Relaxed crystal structures

VCuSi2 (P63/mmc), relaxed in r2SCAN:
{"group": "P6_3/mmc", "cell": {"a": 2.698, "c": 16.134}, "sites": [["V", "2c", "1/3", "2/3", 0.25], ["Cu", "2a", 0, 0, 0], ["Si", "4f", "1/3", "2/3", 0.6234]]}

VCuSi2 (C2), relaxed in r2SCAN:
{"group": "C2", "cell": {"a": 4.508, "b": 7.815, "c": 50.146, "beta": 90.63}, "sites": [["V", "4c", 0.2526, -0.0045, 0.0211], ["Si", "4c", 0.2583, 0.3269, 0.0211], ["Si", "4c", 0.2468, 0.664, 0.0211], ["V", "4c", 0.0077, 0.2454, 0.0632], ["Si", "4c", 0.0077, 0.5826, 0.0632], ["Si", "4c", 0.0077, 0.9082, 0.0632], ["V", "4c", 0.7628, -0.0046, 0.1053], ["Si", "4c", 0.7571, 0.3268, 0.1053], ["Si", "4c", 0.7686, 0.664, 0.1053], ["V", "4c", 0.268, -0.0046, 0.1474], ["Si", "4c", 0.2738, 0.3268, 0.1474], ["Si", "4c", 0.2623, 0.664, 0.1474], ["V", "4c", 0.0233, 0.2454, 0.1895], ["Si", "4c", 0.0232, 0.5826, 0.1895], ["Si", "4c", 0.0234, 0.9082, 0.1896], ["V", "4c", 0.7785, -0.0046, 0.2317], ["Si", "4c", 0.7725, 0.3266, 0.2317], ["Si", "4c", 0.7844, 0.6642, 0.2317], ["V", "4c", 0.2833, -0.0045, 0.2737], ["Si", "4c", 0.2886, 0.3278, 0.2739], ["Si", "4c", 0.2785, 0.6631, 0.2739], ["V", "4c", 0.0383, 0.2451, 0.3163], ["Si", "4c", 0.0351, 0.5837, 0.3159], ["Si", "4c", 0.041, 0.9069, 0.3159], ["V", "4c", 0.7971, 0, 0.3561], ["Si", "4c", 0.7996, 0.3347, 0.3595], ["Si", "4c", 0.7984, 0.6685, 0.3594], ["Cu", "4c", 0.1532, 0.0086, 0.3988], ["Cu", "4c", 0.1445, 0.3378, 0.3996], ["Cu", "4c", 0.1475, 0.6766, 0.3992], ["Cu", "4c", 0.4868, 0.0082, 0.4395], ["Cu", "4c", 0.4903, 0.3413, 0.4395], ["Cu", "4c", 0.4895, 0.6731, 0.4398], ["Cu", "4c", 0.8287, 0.0073, 0.48], ["Cu", "4c", 0.831, 0.3408, 0.4798], ["Cu", "4c", 0.8303, 0.6749, 0.4799]]}

VCuSi2 (Pmma), relaxed in r2SCAN:
{"group": "Pmma", "cell": {"a": 3.515, "b": 3.423, "c": 16.681}, "sites": [["Si", "2e", 0.25, 0, 0.048], ["V", "2f", 0.75, 0.5, 0.0794], ["Si", "2f", 0.25, 0.5, 0.1926], ["Si", "2e", 0.75, 0, 0.1945], ["V", "2e", 0.25, 0, 0.3011], ["Si", "2f", 0.75, 0.5, 0.3457], ["Cu", "2f", 0.25, 0.5, 0.4415], ["Cu", "2e", 0.75, 0, 0.4447]]}

VCuSi2 (P21/m), relaxed in r2SCAN:
{"group": "P2_1/m", "cell": {"a": 5.384, "b": 3.202, "c": 6.469, "beta": 88.99}, "sites": [["V", "2e", 0.005, 0.25, 0.1845], ["Cu", "2e", 0.508, 0.25, 0.2985], ["Si", "2e", 0.1693, 0.25, 0.5537], ["Si", "2e", 0.6725, 0.25, 0.9393]]}

VCuSi2 (I4/mmm), relaxed in r2SCAN:
{"group": "I4/mmm", "cell": {"a": 3.438, "c": 17.387}, "sites": [["V", "4e", 0, 0, 0.1159], ["Cu", "4d", 0, 0.5, 0.25], ["Si", "4c", 0, 0.5, 0], ["Si", "4e", 0, 0, 0.3462]]}

VCuSi2 (I4/mmm), relaxed in r2SCAN:
{"group": "I4/mmm", "cell": {"a": 3.603, "c": 7.545}, "sites": [["V", "2a", 0, 0, 0], ["Cu", "2b", 0, 0, 0.5], ["Si", "4d", 0, 0.5, 0.25]]}

VCuSi2 (I-4m2), relaxed in r2SCAN:
{"group": "I-4m2", "cell": {"a": 3.467, "c": 8.138}, "sites": [["V", "2a", 0, 0, 0], ["Si", "2b", 0, 0, 0.5], ["Cu", "2c", 0, 0.5, 0.25], ["Si", "2d", 0, 0.5, 0.75]]}

VCuSi2 (C2), relaxed in r2SCAN:
{"group": "C2", "cell": {"a": 4.512, "b": 7.83, "c": 8.446, "beta": 95.08}, "sites": [["V", "2a", 0, 0.25, 0], ["Si", "2a", 0, 0.5892, 0], ["Si", "2a", 0, 0.9098, 0], ["V", "4c", 0.7895, -0.0028, 0.2411], ["Si", "4c", 0.7955, 0.3303, 0.2597], ["Si", "4c", 0.7895, 0.6599, 0.259], ["Cu", "2b", 0, 0.4858, 0.5], ["Cu", "2b", 0, 0.8133, 0.5], ["Cu", "2b", 0, 0.1621, 0.5]]}

VCuSi2 (P4/nmm), relaxed in PBEsol:
{"group": "P4/nmm", "origin": 2, "cell": {"a": 3.465, "c": 8.261}, "sites": [["V", "2c", 0.25, 0.25, 0.2222], ["Cu", "2b", 0.75, 0.25, 0.5], ["Si", "2a", 0.75, 0.25, 0], ["Si", "2c", 0.25, 0.25, 0.6991]]}
